Relaxed crystal structures

BiCuS (Pnma), relaxed in r2SCAN+rVV10:
{"group": "Pnma", "cell": {"a": 11.899, "b": 4.045, "c": 5.834}, "sites": [["Cu", "4c", 0.2134, 0.25, 0.0085], ["Bi", "4c", 0.0191, 0.25, 0.3112], ["S", "4c", 0.3102, 0.25, 0.3406]]}
